Relaxed structures from a DFT study of H at the coincidence interface of Ru(0001) with β-Si3N4(0001)

They can include metastable forms and reference structures, such as a clean host or a free molecule. Learned potentials proposed many of the starting structures, and made any amorphous part.

A periodic cell (HN96Ru150Si72), relaxed in r2SCAN with the first 67 atoms held:
319
Lattice="13.5215 0 0 -6.7608 11.71 0 0 0 24.551" pbc="T T T"
Ru 2.24 0.791 0.638
Ru 4.955 5.45 0.638
Ru -3.128 5.488 0.618
Ru -0.438 5.472 0.638
Ru 6.314 7.772 0.618
Ru -3.189 10.163 0.618
Ru 4.944 0.763 0.735
Ru -0.457 0.888 0.662
Ru -1.814 3.144 0.735
Ru 6.22 3.066 0.662
Ru 9.002 3.11 0.68
Ru 7.588 5.405 0.707
Ru -1.715 7.775 0.707
Ru 0.995 7.759 0.662
Ru 3.627 7.806 0.735
Ru -0.434 10.147 0.68
Ru -5.877 10.243 0.707
Ru 4.95 10.166 0.68
Ru 7.614 0.785 0.839
Ru 10.392 0.82 0.839
Ru 3.578 3.05 0.823
Ru 0.849 3.183 0.823
Ru 2.329 5.48 0.823
Ru -4.508 7.808 0.788
Ru 2.273 10.108 0.839
N 11.282 1.07 21.818
N 2.063 1.39 21.819
N 6.953 1.432 21.818
N 4.525 4.998 21.819
N 0.169 5.326 21.819
N 8.827 5.316 21.804
N -2.257 8.893 21.804
N 2.044 9.211 21.818
N 6.948 9.215 21.804
Si 9.543 3.704 21.879
Si -1.563 5.524 21.944
Si 5.563 6.399 21.944
Si 5.194 9.401 21.879
Si -1.219 10.318 21.879
Si -4.003 11.5 21.944
N 4.497 0.027 22.009
Si 5.221 1.648 21.953
Si -1.186 2.462 21.953
N -2.228 3.9 22.009
Si 2.723 7.603 21.953
N 4.488 7.787 22.009
N 9.013 0.001 23.216
Si 10.805 0.17 23.215
Si 7.971 1.469 23.215
N 8.974 2.833 23.203
N 2.252 3.904 23.213
Si 8.375 6.158 23.232
N -4.508 7.808 23.184
Si -2.761 8.08 23.232
Si 7.904 9.185 23.232
Si 1.502 10.075 23.215
N -0.181 10.261 23.203
N 4.724 10.329 23.203
Si 1.597 2.174 23.281
Si 4.079 4.202 23.281
Si 1.082 5.337 23.281
N -0.166 2.264 23.372
N 4.882 2.631 23.372
N -2.109 6.414 23.38
N 6.606 6.427 23.38
N 2.041 6.818 23.372
N -4.501 10.583 23.38
Ru 10.341 3.922 2.737
Ru 4.986 8.603 2.736
Ru -1.803 10.901 2.736
Ru 0.916 1.542 2.779
Ru 3.597 1.509 2.807
Ru 6.291 1.571 2.788
Ru 11.736 1.579 2.788
Ru -0.493 3.94 2.807
Ru 2.254 3.905 2.82
Ru 4.969 3.926 2.78
Ru 7.651 3.891 2.763
Ru -1.825 6.236 2.844
Ru 0.879 6.246 2.78
Ru 9.013 6.203 2.757
Ru 3.658 6.265 2.808
Ru 6.314 6.271 2.843
Ru -3.116 8.609 2.757
Ru -0.431 8.588 2.763
Ru 2.259 8.568 2.786
Ru 7.626 8.613 2.757
Ru -4.487 10.917 2.844
Ru 6.302 10.947 2.763
Ru 8.995 1.583 2.864
Ru 0.896 10.903 2.863
Ru 3.635 10.941 2.863
Ru -0.453 0.784 4.926
Ru 2.251 0.778 4.91
Ru 4.962 0.773 4.935
Ru 7.647 0.78 4.933
Ru 10.37 0.796 4.932
Ru 0.888 3.118 4.925
Ru 3.617 3.116 4.926
Ru 6.31 3.121 4.927
Ru 9.015 3.144 4.924
Ru 11.708 3.123 4.935
Ru -0.453 5.47 4.91
Ru 2.254 5.48 4.926
Ru 4.963 5.465 4.911
Ru 7.667 5.459 4.907
Ru 10.356 5.455 4.923
Ru -4.508 7.808 4.907
Ru -1.801 7.817 4.905
Ru 0.903 7.807 4.927
Ru 3.61 7.817 4.934
Ru 6.304 7.82 4.922
Ru -3.142 10.147 4.922
Ru -0.47 10.142 4.924
Ru 2.262 10.137 4.932
Ru 4.974 10.136 4.924
Ru 7.652 10.149 4.907
Ru 2.256 3.907 7.045
Ru 9.022 6.265 7.049
Ru -3.169 8.586 7.049
Ru 7.676 8.577 7.049
Ru 0.902 1.57 7.091
Ru 3.611 1.584 7.093
Ru 6.316 1.584 7.09
Ru 9.022 1.565 7.089
Ru 11.739 1.552 7.091
Ru -0.434 3.892 7.093
Ru 4.955 3.901 7.089
Ru 7.673 3.903 7.067
Ru 10.377 3.889 7.071
Ru 0.91 6.247 7.09
Ru 3.589 6.241 7.092
Ru 6.318 6.242 7.08
Ru -1.797 6.256 7.08
Ru -0.451 8.598 7.065
Ru 2.238 8.583 7.089
Ru 4.943 8.592 7.072
Ru -4.512 10.93 7.081
Ru -1.792 10.947 7.071
Ru 0.901 10.936 7.085
Ru 3.606 10.928 7.088
Ru 6.306 10.927 7.065
Ru 10.356 5.467 9.145
Ru 6.318 7.816 9.146
Ru -3.15 10.14 9.146
Ru -0.427 0.75 9.246
Ru 2.25 0.807 9.161
Ru 7.667 0.795 9.216
Ru 10.377 0.774 9.216
Ru 4.964 0.853 9.211
Ru -1.744 3.085 9.21
Ru 9.019 3.113 9.208
Ru 6.327 3.159 9.246
Ru -0.426 5.457 9.162
Ru 4.94 5.45 9.161
Ru 7.725 5.456 9.153
Ru -4.506 7.808 9.232
Ru 0.865 7.806 9.245
Ru 3.542 7.778 9.21
Ru -1.823 7.866 9.151
Ru 2.242 10.146 9.215
Ru 7.622 10.101 9.152
Ru -0.442 10.158 9.205
Ru 4.948 10.155 9.207
Ru 0.903 3.093 9.264
Ru 3.635 3.14 9.264
Ru 2.226 5.482 9.264
Ru -1.834 6.278 11.109
Ru 6.358 6.263 11.11
Ru -4.516 10.887 11.109
Ru 10.499 3.912 11.222
Ru 4.9 8.477 11.222
Ru -1.866 11.038 11.221
Ru 11.726 1.425 11.286
Ru 9.042 1.511 11.267
Ru 6.429 1.637 11.285
Ru 2.255 3.905 11.26
Ru 7.683 3.996 11.321
Ru 9.044 6.153 11.327
Ru -0.535 8.566 11.314
Ru 7.567 8.612 11.328
Ru -3.082 8.661 11.327
Ru 2.134 8.655 11.286
Ru 3.55 10.939 11.265
Ru 6.384 10.87 11.319
Ru 0.936 10.977 11.263
Ru 0.97 1.509 11.357
Ru 3.568 1.654 11.38
Ru -0.346 3.903 11.383
Ru 4.974 3.99 11.355
Ru 0.827 6.222 11.356
Ru 3.551 6.165 11.378
H -4.5 7.813 12.124
N 2.099 1.39 13.223
N 4.51 5.027 13.223
N 0.152 5.296 13.221
N 8.668 5.279 13.24
N -2.151 8.775 13.243
N 6.997 9.371 13.24
N 11.31 1.212 13.322
N 6.817 1.386 13.322
Si 5.108 1.553 13.329
Si -1.211 2.609 13.328
Si 9.38 3.718 13.311
Si -1.582 5.59 13.283
Si 5.63 6.382 13.283
Si 2.863 7.553 13.329
N 2.156 9.118 13.322
Si 5.29 9.535 13.311
Si -1.152 10.168 13.312
Si -4.049 11.451 13.283
N 11.142 3.977 13.359
N 4.632 7.879 13.358
N -2.254 11.568 13.359
N 2.253 3.905 14.52
N 9.014 0.002 14.552
Si 10.764 0.258 14.627
Si 7.917 1.389 14.628
Si 1.569 2.296 14.619
Si 3.989 4.116 14.619
Si 1.202 5.302 14.619
Si 8.279 6.204 14.65
N 9.013 7.807 14.597
Si 1.6 10.067 14.627
N -0.176 2.519 14.724
N 4.668 2.494 14.725
N 8.936 2.827 14.71
N -2.045 6.393 14.746
N 6.556 6.383 14.747
N 2.267 6.702 14.724
Si -2.754 7.974 14.651
Si 7.992 9.245 14.65
N -0.156 10.23 14.709
N 4.74 10.366 14.709
N -4.513 10.649 14.746
N 4.517 0.003 16.112
N 11.268 1.058 16.115
N 2.022 1.432 16.098
N 6.971 1.425 16.115
Si 5.221 1.625 16.143
Si -1.205 2.474 16.142
Si 9.498 3.709 16.119
N 11.264 3.894 16.112
N 4.51 4.941 16.098
N 0.227 5.341 16.097
N 8.781 5.327 16.098
Si -1.535 5.509 16.145
Si 5.536 6.383 16.145
Si 2.743 7.615 16.142
N 4.499 7.816 16.111
N -2.244 8.847 16.098
N 2.04 9.231 16.115
N 6.981 9.249 16.098
Si 5.222 9.437 16.119
Si -1.201 10.277 16.119
Si -4.003 11.532 16.145
N 9.013 0.001 17.53
Si 10.771 0.196 17.539
Si 7.967 1.426 17.539
Si 1.538 2.288 17.538
N 2.253 3.905 17.521
Si 4.01 4.094 17.538
Si 1.21 5.332 17.538
Si 8.295 6.192 17.533
N -4.508 7.808 17.524
Si -2.75 7.994 17.533
Si 7.973 9.238 17.533
Si 1.542 10.092 17.539
N -0.22 2.46 17.581
N 4.74 2.485 17.581
N 8.996 2.866 17.556
N -2.016 6.382 17.579
N 6.532 6.363 17.579
N 2.238 6.769 17.581
N -0.219 10.264 17.556
N 4.742 10.294 17.555
N -4.519 10.679 17.579
N 4.504 0.004 19.029
N 11.286 1.036 18.982
N 2.017 1.424 18.983
N 6.98 1.452 18.982
Si 5.22 1.621 19.027
Si -1.208 2.477 19.026
Si 9.512 3.715 18.99
N -2.252 3.905 19.029
N 4.519 4.941 18.983
N 0.222 5.349 18.983
N 8.775 5.325 18.97
Si -1.538 5.52 19.023
Si 5.547 6.38 19.023
Si 2.746 7.616 19.026
N 4.505 7.805 19.029
N -2.239 8.843 18.97
N 2.013 9.225 18.982
N 6.983 9.255 18.97
Si 5.219 9.422 18.99
Si -1.213 10.286 18.99
Si -4.012 11.524 19.023
N 9.013 0.001 20.439
Si 10.776 0.182 20.408
Si 7.975 1.437 20.408
Si 1.538 2.287 20.418
N 9.018 2.867 20.42
N 2.252 3.905 20.441
Si 4.011 4.095 20.418
Si 1.208 5.332 20.418
Si 8.296 6.196 20.398
N -4.508 7.808 20.419
Si -2.753 7.993 20.398
Si 7.975 9.235 20.398
Si 1.528 10.094 20.408
N -0.231 10.282 20.42
N 4.732 10.275 20.42
N -0.217 2.463 20.471
N 4.736 2.487 20.471
N -2.03 6.382 20.467
N 6.539 6.375 20.467
N 2.239 6.764 20.47
N -4.513 10.667 20.467

A periodic cell (HN96Ru150Si72), relaxed in r2SCAN with the first 67 atoms held:
319
Lattice="13.5215 0 0 -6.7608 11.71 0 0 0 24.551" pbc="T T T"
Ru 2.24 0.791 0.638
Ru 4.955 5.45 0.638
Ru -3.128 5.488 0.618
Ru -0.438 5.472 0.638
Ru 6.314 7.772 0.618
Ru -3.189 10.163 0.618
Ru 4.944 0.763 0.735
Ru -0.457 0.888 0.662
Ru -1.814 3.144 0.735
Ru 6.22 3.066 0.662
Ru 9.002 3.11 0.68
Ru 7.588 5.405 0.707
Ru -1.715 7.775 0.707
Ru 0.995 7.759 0.662
Ru 3.627 7.806 0.735
Ru -0.434 10.147 0.68
Ru -5.877 10.243 0.707
Ru 4.95 10.166 0.68
Ru 7.614 0.785 0.839
Ru 10.392 0.82 0.839
Ru 3.578 3.05 0.823
Ru 0.849 3.183 0.823
Ru 2.329 5.48 0.823
Ru -4.508 7.808 0.788
Ru 2.273 10.108 0.839
N 11.282 1.07 21.818
N 2.063 1.39 21.819
N 6.953 1.432 21.818
N 4.525 4.998 21.819
N 0.169 5.326 21.819
N 8.827 5.316 21.804
N -2.257 8.893 21.804
N 2.044 9.211 21.818
N 6.948 9.215 21.804
Si 9.543 3.704 21.879
Si -1.563 5.524 21.944
Si 5.563 6.399 21.944
Si 5.194 9.401 21.879
Si -1.219 10.318 21.879
Si -4.003 11.5 21.944
N 4.497 0.027 22.009
Si 5.221 1.648 21.953
Si -1.186 2.462 21.953
N -2.228 3.9 22.009
Si 2.723 7.603 21.953
N 4.488 7.787 22.009
N 9.013 0.001 23.216
Si 10.805 0.17 23.215
Si 7.971 1.469 23.215
N 8.974 2.833 23.203
N 2.252 3.904 23.213
Si 8.375 6.158 23.232
N -4.508 7.808 23.184
Si -2.761 8.08 23.232
Si 7.904 9.185 23.232
Si 1.502 10.075 23.215
N -0.181 10.261 23.203
N 4.724 10.329 23.203
Si 1.597 2.174 23.281
Si 4.079 4.202 23.281
Si 1.082 5.337 23.281
N -0.166 2.264 23.372
N 4.882 2.631 23.372
N -2.109 6.414 23.38
N 6.606 6.427 23.38
N 2.041 6.818 23.372
N -4.501 10.583 23.38
Ru 10.341 3.921 2.737
Ru 4.985 8.603 2.736
Ru -1.804 10.9 2.737
Ru 0.915 1.542 2.779
Ru 3.595 1.509 2.807
Ru 6.289 1.569 2.788
Ru 11.735 1.579 2.788
Ru -0.494 3.94 2.808
Ru 2.253 3.905 2.82
Ru 4.967 3.926 2.779
Ru 7.65 3.89 2.762
Ru -1.827 6.237 2.847
Ru 0.877 6.245 2.78
Ru 9.012 6.203 2.757
Ru 3.657 6.265 2.809
Ru 6.312 6.27 2.843
Ru -3.117 8.608 2.758
Ru -0.432 8.588 2.763
Ru 2.258 8.567 2.787
Ru 7.625 8.613 2.756
Ru -4.488 10.917 2.844
Ru 6.301 10.947 2.764
Ru 8.994 1.583 2.864
Ru 0.894 10.902 2.863
Ru 3.633 10.94 2.863
Ru 2.248 0.777 4.911
Ru 4.959 0.771 4.935
Ru 7.645 0.778 4.933
Ru 10.368 0.794 4.933
Ru 13.066 0.783 4.927
Ru 0.885 3.116 4.925
Ru 3.615 3.115 4.927
Ru 6.306 3.12 4.925
Ru 9.014 3.144 4.922
Ru 11.706 3.122 4.936
Ru -0.455 5.47 4.911
Ru 2.251 5.479 4.926
Ru 4.96 5.463 4.911
Ru 7.664 5.457 4.905
Ru 10.354 5.454 4.925
Ru -1.803 7.815 4.907
Ru 0.901 7.807 4.928
Ru 3.607 7.817 4.934
Ru 6.302 7.82 4.921
Ru 9.011 7.807 4.908
Ru -3.145 10.145 4.921
Ru -0.472 10.14 4.926
Ru 2.26 10.136 4.933
Ru 4.972 10.135 4.924
Ru 7.649 10.148 4.907
Ru 2.252 3.906 7.045
Ru 9.016 6.261 7.045
Ru -3.172 8.586 7.047
Ru 7.673 8.576 7.049
Ru 0.898 1.568 7.093
Ru 3.607 1.583 7.094
Ru 6.311 1.583 7.089
Ru 9.019 1.563 7.088
Ru 11.735 1.55 7.092
Ru -0.439 3.89 7.091
Ru 4.95 3.9 7.088
Ru 7.668 3.899 7.063
Ru 10.372 3.887 7.072
Ru 0.907 6.246 7.088
Ru 3.585 6.241 7.092
Ru 6.313 6.243 7.079
Ru -1.803 6.255 7.083
Ru -0.455 8.596 7.066
Ru 2.233 8.581 7.091
Ru 4.94 8.591 7.074
Ru -4.515 10.928 7.082
Ru -1.797 10.944 7.07
Ru 0.897 10.934 7.086
Ru 3.603 10.926 7.089
Ru 6.301 10.925 7.066
Ru 7.712 5.451 9.139
Ru 6.316 7.816 9.149
Ru -3.156 10.136 9.146
Ru -0.43 0.748 9.248
Ru 2.246 0.804 9.164
Ru 7.661 0.794 9.213
Ru 10.372 0.771 9.217
Ru 4.96 0.852 9.21
Ru -1.749 3.085 9.211
Ru 9.012 3.111 9.207
Ru 6.32 3.158 9.245
Ru -0.428 5.456 9.157
Ru 4.933 5.45 9.159
Ru 10.344 5.463 9.152
Ru 0.856 7.804 9.248
Ru 3.537 7.776 9.212
Ru 9.012 7.809 9.237
Ru -1.831 7.868 9.158
Ru 2.237 10.145 9.215
Ru 7.618 10.098 9.153
Ru -0.448 10.154 9.206
Ru 4.944 10.154 9.211
Ru 0.898 3.092 9.262
Ru 3.629 3.14 9.265
Ru 2.22 5.483 9.264
Ru -1.828 6.263 11.128
Ru 6.356 6.266 11.108
Ru -4.521 10.878 11.114
Ru 10.487 3.896 11.223
Ru 4.899 8.473 11.221
Ru -1.871 11.039 11.219
Ru 11.72 1.423 11.286
Ru 9.035 1.51 11.263
Ru 6.426 1.638 11.284
Ru 2.248 3.905 11.259
Ru 7.676 3.996 11.325
Ru 8.984 6.162 11.302
Ru -0.535 8.582 11.322
Ru 7.586 8.6 11.31
Ru -3.114 8.687 11.341
Ru 2.129 8.653 11.287
Ru 3.541 10.937 11.267
Ru 6.381 10.863 11.326
Ru 0.926 10.976 11.261
Ru 0.969 1.511 11.36
Ru 3.565 1.657 11.378
Ru -0.355 3.896 11.373
Ru 4.968 3.989 11.357
Ru 0.823 6.22 11.357
Ru 3.542 6.165 11.382
H -3.148 6.987 12.111
N 2.101 1.392 13.223
N 4.512 5.032 13.225
N 0.176 5.292 13.229
N 8.635 5.258 13.235
N -2.14 8.805 13.248
N 7.008 9.367 13.229
N 11.32 1.213 13.325
N 6.824 1.391 13.322
Si 5.114 1.565 13.328
Si -1.204 2.607 13.328
Si 9.385 3.718 13.316
Si -1.547 5.578 13.294
Si 5.633 6.387 13.283
Si 2.869 7.555 13.331
N 2.16 9.118 13.325
Si 5.3 9.536 13.311
Si -1.138 10.193 13.317
Si -4.044 11.454 13.284
N 11.149 3.982 13.359
N 4.636 7.884 13.358
N -2.249 11.582 13.357
N 2.262 3.905 14.528
N 9.022 0.003 14.552
Si 10.772 0.259 14.628
Si 7.923 1.39 14.628
Si 1.574 2.297 14.621
Si 3.997 4.12 14.622
Si 1.216 5.303 14.627
Si 8.279 6.2 14.641
N -4.498 7.802 14.576
Si -2.743 7.982 14.647
Si 8.002 9.242 14.639
Si 1.607 10.07 14.63
N -0.171 2.523 14.725
N 4.676 2.499 14.727
N 8.947 2.824 14.713
N -2.03 6.398 14.74
N 6.558 6.39 14.748
N 2.277 6.704 14.729
N -0.147 10.241 14.716
N 4.749 10.368 14.709
N -4.506 10.648 14.746
N 4.522 0.005 16.112
N 11.274 1.06 16.116
N 2.026 1.432 16.099
N 6.977 1.427 16.115
Si 5.226 1.627 16.143
Si -1.2 2.477 16.143
Si 9.504 3.712 16.12
N -2.252 3.898 16.111
N 4.515 4.944 16.1
N 0.234 5.343 16.1
N 8.786 5.329 16.093
Si -1.528 5.513 16.144
Si 5.54 6.386 16.146
Si 2.75 7.618 16.146
N 4.505 7.82 16.114
N -2.238 8.849 16.098
N 2.045 9.232 16.117
N 6.99 9.248 16.091
Si 5.231 9.439 16.118
Si -1.196 10.28 16.122
Si -3.999 11.533 16.145
N 9.018 0.003 17.53
Si 10.776 0.197 17.539
Si 7.971 1.427 17.539
Si 1.542 2.29 17.54
N 2.257 3.906 17.523
Si 4.014 4.095 17.539
Si 1.215 5.333 17.541
Si 8.3 6.193 17.53
N -4.503 7.809 17.519
Si -2.746 7.996 17.532
Si 7.977 9.238 17.529
Si 1.547 10.094 17.541
N -0.216 2.462 17.582
N 4.744 2.486 17.582
N 9.001 2.868 17.556
N -2.012 6.384 17.578
N 6.537 6.365 17.58
N 2.243 6.77 17.583
N -0.216 10.265 17.558
N 4.749 10.296 17.554
N -4.515 10.68 17.578
N 4.506 0.004 19.03
N 11.289 1.038 18.982
N 2.019 1.424 18.984
N 6.983 1.453 18.981
Si 5.222 1.622 19.027
Si -1.206 2.478 19.027
Si 9.515 3.716 18.991
N -2.249 3.906 19.029
N 4.522 4.942 18.984
N 8.778 5.327 18.968
N 0.224 5.351 18.984
Si -1.536 5.521 19.023
Si 5.55 6.38 19.023
Si 2.75 7.617 19.028
N 4.508 7.806 19.03
N -2.237 8.844 18.97
N 2.016 9.226 18.983
N 6.986 9.255 18.967
Si 5.223 9.423 18.989
Si -1.211 10.287 18.991
Si -4.01 11.524 19.023
N 9.015 0.002 20.439
Si 10.777 0.182 20.408
Si 7.977 1.438 20.409
Si 1.539 2.287 20.419
N 9.019 2.868 20.42
N 2.254 3.905 20.442
Si 4.012 4.095 20.418
Si 1.21 5.332 20.419
Si 8.297 6.196 20.398
N -4.507 7.808 20.418
Si -2.752 7.993 20.398
Si 7.976 9.235 20.398
Si 1.529 10.095 20.409
N -0.23 10.282 20.421
N 4.734 10.275 20.419
N -0.216 2.464 20.471
N 4.737 2.487 20.47
N -2.029 6.383 20.466
N 6.541 6.375 20.468
N 2.241 6.764 20.471
N -4.512 10.667 20.467

A periodic cell (HN96Ru150Si72), relaxed in r2SCAN with the first 67 atoms held:
319
Lattice="13.5215 0 0 -6.7608 11.71 0 0 0 24.551" pbc="T T T"
Ru 2.24 0.791 0.638
Ru 4.955 5.45 0.638
Ru -3.128 5.488 0.618
Ru -0.438 5.472 0.638
Ru 6.314 7.772 0.618
Ru -3.189 10.163 0.618
Ru 4.944 0.763 0.735
Ru -0.457 0.888 0.662
Ru -1.814 3.144 0.735
Ru 6.22 3.066 0.662
Ru 9.002 3.11 0.68
Ru 7.588 5.405 0.707
Ru -1.715 7.775 0.707
Ru 0.995 7.759 0.662
Ru 3.627 7.806 0.735
Ru -0.434 10.147 0.68
Ru -5.877 10.243 0.707
Ru 4.95 10.166 0.68
Ru 7.614 0.785 0.839
Ru 10.392 0.82 0.839
Ru 3.578 3.05 0.823
Ru 0.849 3.183 0.823
Ru 2.329 5.48 0.823
Ru -4.508 7.808 0.788
Ru 2.273 10.108 0.839
N 11.282 1.07 21.818
N 2.063 1.39 21.819
N 6.953 1.432 21.818
N 4.525 4.998 21.819
N 0.169 5.326 21.819
N 8.827 5.316 21.804
N -2.257 8.893 21.804
N 2.044 9.211 21.818
N 6.948 9.215 21.804
Si 9.543 3.704 21.879
Si -1.563 5.524 21.944
Si 5.563 6.399 21.944
Si 5.194 9.401 21.879
Si -1.219 10.318 21.879
Si -4.003 11.5 21.944
N 4.497 0.027 22.009
Si 5.221 1.648 21.953
Si -1.186 2.462 21.953
N -2.228 3.9 22.009
Si 2.723 7.603 21.953
N 4.488 7.787 22.009
N 9.013 0.001 23.216
Si 10.805 0.17 23.215
Si 7.971 1.469 23.215
N 8.974 2.833 23.203
N 2.252 3.904 23.213
Si 8.375 6.158 23.232
N -4.508 7.808 23.184
Si -2.761 8.08 23.232
Si 7.904 9.185 23.232
Si 1.502 10.075 23.215
N -0.181 10.261 23.203
N 4.724 10.329 23.203
Si 1.597 2.174 23.281
Si 4.079 4.202 23.281
Si 1.082 5.337 23.281
N -0.166 2.264 23.372
N 4.882 2.631 23.372
N -2.109 6.414 23.38
N 6.606 6.427 23.38
N 2.041 6.818 23.372
N -4.501 10.583 23.38
Ru 10.342 3.919 2.737
Ru 4.987 8.602 2.735
Ru -1.803 10.9 2.737
Ru 0.916 1.541 2.78
Ru 3.597 1.508 2.808
Ru 6.291 1.569 2.788
Ru 11.737 1.577 2.788
Ru -0.492 3.938 2.808
Ru 2.255 3.904 2.82
Ru 4.969 3.925 2.78
Ru 7.652 3.889 2.763
Ru -1.825 6.234 2.844
Ru 0.88 6.244 2.78
Ru 9.014 6.201 2.757
Ru 3.659 6.264 2.809
Ru 6.314 6.269 2.843
Ru -3.115 8.607 2.758
Ru -0.43 8.587 2.763
Ru 2.26 8.567 2.786
Ru 7.626 8.612 2.757
Ru -4.486 10.916 2.843
Ru 6.302 10.947 2.765
Ru 8.996 1.581 2.865
Ru 0.896 10.902 2.864
Ru 3.636 10.939 2.864
Ru -0.451 0.78 4.929
Ru 2.252 0.776 4.914
Ru 4.963 0.77 4.936
Ru 7.649 0.777 4.935
Ru 10.373 0.792 4.937
Ru 0.889 3.114 4.927
Ru 3.619 3.113 4.928
Ru 6.312 3.118 4.928
Ru 9.017 3.142 4.925
Ru 11.71 3.119 4.938
Ru -0.451 5.467 4.91
Ru 2.255 5.477 4.927
Ru 4.964 5.461 4.911
Ru 7.668 5.454 4.906
Ru 10.359 5.45 4.923
Ru -4.506 7.804 4.905
Ru -1.798 7.813 4.903
Ru 0.905 7.804 4.927
Ru 3.611 7.814 4.935
Ru 6.306 7.816 4.924
Ru -3.141 10.144 4.921
Ru -0.468 10.139 4.924
Ru 2.263 10.134 4.933
Ru 4.976 10.133 4.927
Ru 7.653 10.147 4.907
Ru 2.257 3.902 7.045
Ru 9.025 6.258 7.046
Ru -3.166 8.583 7.046
Ru 7.68 8.572 7.046
Ru 11.744 1.545 7.095
Ru 0.903 1.563 7.097
Ru 3.613 1.578 7.097
Ru 6.32 1.58 7.092
Ru 9.026 1.559 7.092
Ru -0.434 3.887 7.095
Ru 4.958 3.897 7.091
Ru 7.675 3.897 7.07
Ru 10.38 3.882 7.073
Ru 0.911 6.242 7.09
Ru 3.591 6.236 7.093
Ru 6.322 6.236 7.081
Ru -1.796 6.251 7.081
Ru -0.449 8.594 7.066
Ru 2.239 8.577 7.09
Ru 4.946 8.585 7.07
Ru -4.508 10.925 7.08
Ru -1.79 10.941 7.072
Ru 0.901 10.932 7.087
Ru 3.609 10.922 7.091
Ru 6.307 10.922 7.073
Ru 10.356 5.461 9.149
Ru 6.328 7.808 9.146
Ru 7.629 10.088 9.146
Ru 2.255 0.799 9.164
Ru 4.971 0.85 9.213
Ru 7.671 0.791 9.221
Ru 10.384 0.763 9.217
Ru -1.738 3.077 9.214
Ru 9.022 3.107 9.212
Ru 6.332 3.156 9.25
Ru 4.942 5.447 9.163
Ru -0.425 5.451 9.162
Ru 7.732 5.451 9.155
Ru -4.498 7.798 9.229
Ru 0.864 7.8 9.246
Ru 3.543 7.771 9.21
Ru -1.823 7.864 9.151
Ru -3.15 10.131 9.152
Ru 2.239 10.141 9.214
Ru 4.95 10.145 9.209
Ru -0.441 10.153 9.209
Ru -0.423 0.736 9.257
Ru 0.904 3.089 9.262
Ru 3.639 3.136 9.262
Ru 2.227 5.478 9.263
Ru -1.837 6.28 11.106
Ru 6.365 6.256 11.111
Ru -4.511 10.871 11.115
Ru 10.504 3.906 11.222
Ru 4.905 8.463 11.21
Ru -1.867 11.035 11.22
Ru 11.708 1.432 11.306
Ru 9.061 1.496 11.267
Ru 6.438 1.635 11.288
Ru 2.255 3.897 11.256
Ru 7.694 3.998 11.333
Ru 9.05 6.186 11.309
Ru -3.114 8.638 11.311
Ru -0.542 8.567 11.322
Ru 2.131 8.645 11.284
Ru 7.618 8.566 11.299
Ru 3.548 10.923 11.266
Ru 0.936 10.972 11.267
Ru 1.013 1.532 11.382
Ru 3.585 1.658 11.382
Ru -0.343 3.906 11.388
Ru 4.977 3.989 11.356
Ru 0.828 6.218 11.356
Ru 3.548 6.157 11.384
Ru 6.371 10.774 11.384
H -0.225 0.561 12.242
N 2.145 1.407 13.231
N 4.507 5.037 13.222
N 0.145 5.302 13.224
N 8.655 5.3 13.223
N -2.158 8.774 13.228
N 6.998 9.372 13.209
N 11.236 1.282 13.35
N 6.817 1.392 13.324
Si 5.11 1.555 13.333
Si -1.246 2.648 13.344
Si 9.364 3.737 13.312
Si -1.588 5.613 13.283
Si 5.628 6.393 13.281
Si 2.864 7.563 13.329
N 2.163 9.131 13.322
Si 5.28 9.55 13.31
Si -1.149 10.162 13.311
Si -4.034 11.455 13.282
N 11.121 4.012 13.361
N 4.633 7.893 13.354
N -2.243 11.565 13.36
N 2.25 3.915 14.521
N 9.004 0.008 14.562
Si 10.749 0.275 14.634
Si 7.912 1.399 14.631
Si 1.57 2.305 14.618
Si 3.988 4.124 14.619
Si 1.199 5.312 14.618
Si 8.273 6.218 14.639
N -4.516 7.82 14.575
Si -2.761 7.984 14.643
Si 7.988 9.258 14.631
Si 1.596 10.073 14.63
N -0.182 2.52 14.718
N 4.669 2.502 14.726
N 8.919 2.846 14.71
N -2.047 6.407 14.75
N 6.551 6.394 14.745
N 2.265 6.712 14.723
N -0.159 10.226 14.71
N 4.743 10.386 14.709
N -4.518 10.66 14.741
N 4.514 0.01 16.11
N 11.262 1.066 16.123
N 2.018 1.44 16.097
N 6.968 1.431 16.117
Si 5.218 1.631 16.144
Si -1.208 2.479 16.144
Si 9.493 3.72 16.117
N 11.261 3.901 16.109
N 4.507 4.949 16.098
N 0.224 5.348 16.097
N 8.78 5.34 16.09
Si -1.538 5.517 16.144
Si 5.533 6.392 16.144
Si 2.741 7.623 16.143
N 4.497 7.827 16.109
N -2.253 8.856 16.094
N 2.039 9.237 16.116
N 6.98 9.258 16.084
Si 5.221 9.449 16.116
Si -1.206 10.282 16.119
Si -4.008 11.54 16.143
N 9.011 0.006 17.534
Si 10.768 0.2 17.543
Si 7.965 1.432 17.54
Si 1.536 2.294 17.539
N 2.251 3.91 17.521
Si 4.008 4.1 17.538
Si 1.209 5.337 17.538
Si 8.293 6.199 17.529
N -4.511 7.814 17.518
Si -2.753 8 17.53
Si 7.97 9.244 17.524
Si 1.54 10.098 17.54
N -0.222 2.466 17.582
N 4.737 2.49 17.583
N 8.992 2.874 17.554
N -2.018 6.388 17.579
N 6.53 6.369 17.577
N 2.237 6.773 17.58
N -0.223 10.267 17.555
N 4.742 10.3 17.556
N -4.523 10.686 17.575
N 4.502 0.007 19.028
N 11.285 1.04 18.985
N 2.015 1.427 18.982
N 6.979 1.456 18.982
Si 5.218 1.625 19.027
Si -1.21 2.48 19.028
Si 9.51 3.72 18.989
N -2.253 3.909 19.028
N 4.518 4.944 18.983
N 8.774 5.33 18.966
N 0.221 5.354 18.982
Si -1.54 5.524 19.022
Si 5.546 6.383 19.023
Si 2.745 7.619 19.026
N 4.504 7.808 19.029
N -2.242 8.846 18.969
N 2.011 9.228 18.981
N 6.982 9.258 18.965
Si 5.219 9.425 18.989
Si -1.215 10.289 18.99
Si -4.014 11.527 19.021
N 9.012 0.003 20.44
Si 10.775 0.183 20.409
Si 7.975 1.439 20.408
Si 1.538 2.288 20.419
N 9.017 2.869 20.419
N 2.252 3.906 20.441
Si 4.01 4.097 20.418
Si 1.208 5.334 20.418
Si 8.296 6.197 20.398
N -4.509 7.81 20.417
Si -2.754 7.995 20.397
Si 7.974 9.237 20.395
Si 1.527 10.096 20.409
N -0.232 10.283 20.42
N 4.732 10.276 20.42
N -0.217 2.465 20.471
N 4.734 2.488 20.471
N -2.031 6.384 20.467
N 6.539 6.376 20.466
N 2.239 6.765 20.47
N -4.514 10.669 20.465
